Relaxed surfaces of Nb10S18F3 (P3m1)

Miller indices refer to the conventional cell with roughly a = 10.0 Å, c = 8.3 Å. A slab's termination, or an adsorbate's site, needn't be the most stable one. Unless it was free, the lattice is the bulk crystal's, which may come from another functional.

A (0001) slab (6 F, 20 Nb and 36 S atoms, net moment 1.6 μB), relaxed in r2SCAN+rVV10 with the first 22 atoms held:
62
Lattice="10.0281 0 0 -5.014 8.6836 0 0 0 28.434" pbc="T T F"
Nb 0 -0.001 12.162
F 1.438 0.831 12.976
F 8.59 0.831 12.976
F 5.014 7.021 12.976
S 0 1.948 15.533
S 3.354 1.938 15.46
S 6.674 1.938 15.46
S -1.671 4.826 15.458
S 1.671 4.826 15.458
S 5.014 4.81 15.462
S -3.327 7.712 15.533
S 0 7.72 15.458
S 3.327 7.712 15.533
Nb 3.389 0.051 17.026
Nb 6.639 0.051 17.026
Nb 1.735 2.909 17.025
Nb 5.014 2.893 17.043
Nb 8.293 2.909 17.025
Nb 3.362 5.729 17.025
Nb 6.666 5.729 17.025
Nb 0 5.791 17.014
Nb 0 0.002 17.055
S 0 1.937 7.447
S 3.353 1.936 7.395
S 6.675 1.936 7.395
S -1.671 4.825 7.396
S 1.671 4.825 7.396
S 5.014 4.81 7.396
S -3.337 7.715 7.448
S 0 7.718 7.396
S 3.337 7.715 7.448
Nb 0 0.001 8.979
Nb 3.38 0.043 8.955
Nb 6.648 0.043 8.955
Nb 1.727 2.904 8.955
Nb 5.014 2.891 8.974
Nb 8.301 2.904 8.955
Nb 3.361 5.736 8.954
Nb 6.667 5.736 8.954
Nb 0 5.789 8.953
S 3.349 1.934 10.535
S 6.679 1.934 10.535
S 0 1.963 10.522
S -1.672 4.824 10.518
S 1.672 4.824 10.518
S 5.014 4.816 10.533
S -3.314 7.703 10.521
S 0 7.719 10.519
S 3.314 7.703 10.521
S 3.351 1.937 18.605
S 6.677 1.937 18.605
S 0 1.96 18.601
S -1.669 4.827 18.583
S 1.669 4.827 18.583
S 5.014 4.815 18.603
S -3.318 7.706 18.6
S 0 7.717 18.585
S 3.318 7.706 18.6
Nb 0 0 20.253
F 1.411 0.815 21.127
F 8.617 0.815 21.127
F 5.014 7.054 21.126
